Relaxed point defects in Mg2SnSiN4 (I-42m)

Each is one defect in a periodic cell, named by the atoms that it adds and removes. Nearby atoms may have rearranged, and its site needn't be the most stable one. Unless it was free, the lattice is the bulk crystal's, which may come from another functional.

In in place of one Mg atom (InMg17N36Si9Sn9, charge +1), loosely relaxed in r2SCAN:
72
Lattice="0 0 -9.4826 -6.7668 -6.7668 -4.7413 -6.7668 6.7668 -4.7413" pbc="T T T"
Mg -11.249 -0.025 -16.604
N -10.004 -0.995 -15.297
N -12.495 0.968 -15.273
N -10.009 3.517 -15.311
Si -9.017 0 -14.226
Sn -11.233 2.269 -14.192
Si -9.021 4.506 -14.23
N -5.476 -3.475 -13.183
N -5.497 0.988 -13.152
N -8.031 3.523 -13.153
N -10.001 -3.525 -13.15
N -8.027 -0.99 -13.147
N -10 0.982 -13.136
N -5.503 5.499 -13.147
In -6.763 -4.508 -11.856
Mg -9.046 -2.232 -11.862
Mg -4.484 -2.229 -11.853
Mg -11.276 -0.002 -11.854
Mg -6.762 -0.001 -11.857
Mg -9.004 2.253 -11.853
Mg -4.523 2.255 -11.85
Mg -6.767 4.509 -11.856
N -10.291 -1.261 -10.555
N -5.776 -1.274 -10.564
N -7.75 1.26 -10.561
N -3.244 1.266 -10.568
N -10.283 3.243 -10.57
N -5.778 3.249 -10.56
N -7.8 -3.223 -10.531
Si -6.753 -2.24 -9.465
Sn -9.017 0.001 -9.488
Sn -4.509 0.001 -9.485
Si -11.259 2.244 -9.508
Si -6.765 2.254 -9.487
Si -2.268 2.265 -9.506
Sn -9.02 4.508 -9.486
Sn -4.51 4.509 -9.487
Si -6.775 6.75 -9.466
N -7.753 -5.771 -8.411
N -5.776 -3.254 -8.412
N -7.754 -1.265 -8.403
N -3.248 -1.273 -8.417
N -1.284 1.22 -8.438
N -10.294 1.267 -8.41
N -5.769 1.269 -8.414
N -7.758 3.242 -8.414
N -5.775 5.774 -8.404
Mg -6.764 -4.513 -7.115
Mg -9.02 -2.257 -7.112
Mg -4.509 -2.258 -7.119
Mg -6.763 0.014 -7.122
Mg -2.277 -0.029 -7.11
Mg -9.019 2.252 -7.119
Mg -4.51 2.256 -7.117
Mg -6.764 4.494 -7.121
N -5.505 -5.501 -5.819
N -8.022 -3.522 -5.819
N -5.492 -0.979 -5.838
N -0.985 -0.983 -5.821
N -8.032 0.988 -5.822
N -3.518 0.993 -5.825
N -5.496 3.521 -5.82
N -8.036 5.489 -5.836
Sn -6.777 -2.214 -4.781
Sn -6.751 6.726 -4.781
Si -4.509 0.002 -4.748
Sn -2.293 2.243 -4.706
Sn -6.765 2.254 -4.747
Si -4.512 4.51 -4.742
N -3.512 -0.983 -3.677
N -3.53 3.527 -3.652
Mg -2.253 -0.002 -2.376

In in place of one Mg atom (InMg17N36Si9Sn9, charge +1), loosely relaxed in HSE06:
72
Lattice="0 0 -9.4826 -6.7668 -6.7668 -4.7413 -6.7668 6.7668 -4.7413" pbc="T T T"
Mg -11.244 -0.03 -16.601
N -10.008 -1.001 -15.284
N -12.491 0.966 -15.266
N -10.01 3.519 -15.303
Si -9.018 0.001 -14.223
Sn -11.233 2.269 -14.195
Si -9.015 4.508 -14.231
N -10.006 -3.52 -13.154
N -5.475 -3.47 -13.192
N -12.535 -0.991 -13.152
N -5.501 0.988 -13.159
N -8.028 3.519 -13.159
N -5.501 5.5 -13.15
N -8.026 -0.99 -13.149
N -10.004 0.988 -13.14
In -6.765 -4.51 -11.857
Mg -9.053 -2.228 -11.86
Mg -4.479 -2.225 -11.854
Mg -11.274 -0.001 -11.851
Mg -6.762 0.004 -11.854
Mg -4.523 2.252 -11.852
Mg -6.765 4.505 -11.856
Mg -9.004 2.256 -11.85
N -5.772 -1.271 -10.561
N -7.755 1.26 -10.552
N -3.244 1.259 -10.564
N -5.773 3.249 -10.556
N -7.806 -3.221 -10.524
N -10.288 -1.256 -10.543
Si -6.752 -2.237 -9.466
Sn -9.016 0.005 -9.484
Sn -4.516 0.005 -9.488
Si -11.255 2.24 -9.506
Si -6.763 2.255 -9.486
Si -2.273 2.268 -9.507
Sn -9.011 4.506 -9.487
Sn -4.514 4.505 -9.485
Si -6.778 6.745 -9.467
N -1.284 1.214 -8.452
N -7.757 -5.767 -8.42
N -5.771 -3.255 -8.419
N -7.759 -1.265 -8.409
N -3.253 -1.268 -8.43
N -10.289 1.264 -8.41
N -5.769 1.266 -8.416
N -7.76 3.243 -8.416
Mg -6.764 -4.513 -7.117
Mg -9.022 -2.256 -7.11
Mg -4.508 -2.255 -7.121
Mg -6.766 0.014 -7.121
Mg -2.28 -0.032 -7.115
Mg -9.016 2.252 -7.114
Mg -4.512 2.257 -7.116
Mg -6.762 4.496 -7.123
N -5.509 -5.503 -5.812
N -8.019 -3.521 -5.813
N -3.516 -3.516 -5.82
N -5.496 -0.985 -5.832
N -0.989 -0.987 -5.821
N -8.028 0.991 -5.811
N -3.518 0.992 -5.825
N -5.5 3.519 -5.814
N -8.031 5.496 -5.833
Sn -6.78 -2.212 -4.779
Sn -6.749 6.721 -4.778
Si -4.51 0.002 -4.75
Sn -2.298 2.239 -4.714
Sn -6.762 2.256 -4.743
Si -4.511 4.506 -4.741
N -3.508 -0.99 -3.689
N -3.523 3.522 -3.658
Mg -2.253 -0.004 -2.382

In in place of one Mg atom (InMg17N36Si9Sn9, atomic moments summing to 0.6 μB), relaxed in HSE06:
72
Lattice="0 0 -9.4826 -6.7668 -6.7668 -4.7413 -6.7668 6.7668 -4.7413" pbc="T T T"
Mg -11.247 -0.026 -16.603
N -10.005 -0.996 -15.289
N -12.496 0.959 -15.265
N -10.005 3.52 -15.306
Si -9.016 0.002 -14.224
Sn -11.235 2.269 -14.196
Si -9.016 4.507 -14.231
N -10.004 -3.521 -13.154
N -5.466 -3.477 -13.191
N -5.5 0.989 -13.157
N -8.027 3.52 -13.157
N -12.536 -0.996 -13.149
N -8.028 -0.988 -13.15
N -9.999 0.985 -13.14
N -5.499 5.497 -13.15
In -6.766 -4.51 -11.857
Mg -9.047 -2.23 -11.862
Mg -4.482 -2.228 -11.852
Mg -11.274 0 -11.854
Mg -6.763 0.002 -11.855
Mg -9.004 2.256 -11.852
Mg -4.523 2.254 -11.853
Mg -6.766 4.509 -11.856
N -5.774 -1.271 -10.56
N -7.751 1.261 -10.556
N -3.247 1.261 -10.566
N -10.282 3.247 -10.566
N -5.778 3.248 -10.557
N -7.802 -3.214 -10.521
N -10.292 -1.261 -10.548
Si -6.751 -2.234 -9.463
Sn -9.016 0.003 -9.489
Sn -4.512 0.003 -9.486
Si -11.252 2.241 -9.509
Si -6.764 2.255 -9.486
Si -2.275 2.268 -9.51
Sn -9.015 4.507 -9.486
Sn -4.512 4.506 -9.488
Si -6.777 6.743 -9.464
N -1.291 1.219 -8.452
N -7.752 -5.773 -8.415
N -5.775 -3.252 -8.415
N -7.757 -1.261 -8.406
N -3.248 -1.271 -8.425
N -10.288 1.263 -8.414
N -5.77 1.268 -8.416
N -7.757 3.241 -8.416
Mg -6.763 -4.512 -7.116
Mg -9.021 -2.256 -7.112
Mg -4.509 -2.255 -7.119
Mg -6.764 0.015 -7.119
Mg -2.277 -0.028 -7.111
Mg -9.017 2.253 -7.116
Mg -4.511 2.258 -7.117
Mg -6.763 4.496 -7.12
N -5.503 -5.501 -5.816
N -8.025 -3.524 -5.817
N -5.494 -0.982 -5.831
N -0.988 -0.987 -5.819
N -8.03 0.991 -5.815
N -3.524 0.99 -5.824
N -5.499 3.519 -5.815
N -8.035 5.491 -5.833
Sn -6.779 -2.217 -4.778
Sn -6.75 6.725 -4.779
Si -4.512 0.003 -4.748
Sn -2.293 2.24 -4.713
Sn -6.764 2.255 -4.745
Si -4.512 4.507 -4.742
N -3.513 -0.987 -3.684
N -3.527 3.524 -3.658
Mg -2.253 -0.002 -2.378

One interstitial H atom (HMg4N8Si2Sn2), relaxed in r2SCAN with the lattice free:
17
Lattice="2.1986 -2.2297 -4.6842 -2.2597 2.2789 -4.7373 4.7196 4.7679 0.0052" pbc="T T T"
Mg 0.061 2.333 -7.076
Mg 4.55 2.487 -7.039
N 0.923 0.991 -5.793
N 3.659 3.954 -5.741
H 2.803 4.406 -5.391
Sn 2.327 2.231 -4.814
Si 0.15 4.629 -4.737
Si 0.026 0.091 -4.649
N 1.157 3.618 -3.687
N 0.99 -0.951 -3.638
N -1.015 1.033 -3.588
N 3.623 1.086 -3.584
Mg 4.585 2.526 -2.512
Mg 0.096 2.348 -2.378
N 1.374 1.363 -1.062
N 3.41 3.437 -1.046
Sn 0.058 0.025 -0.051
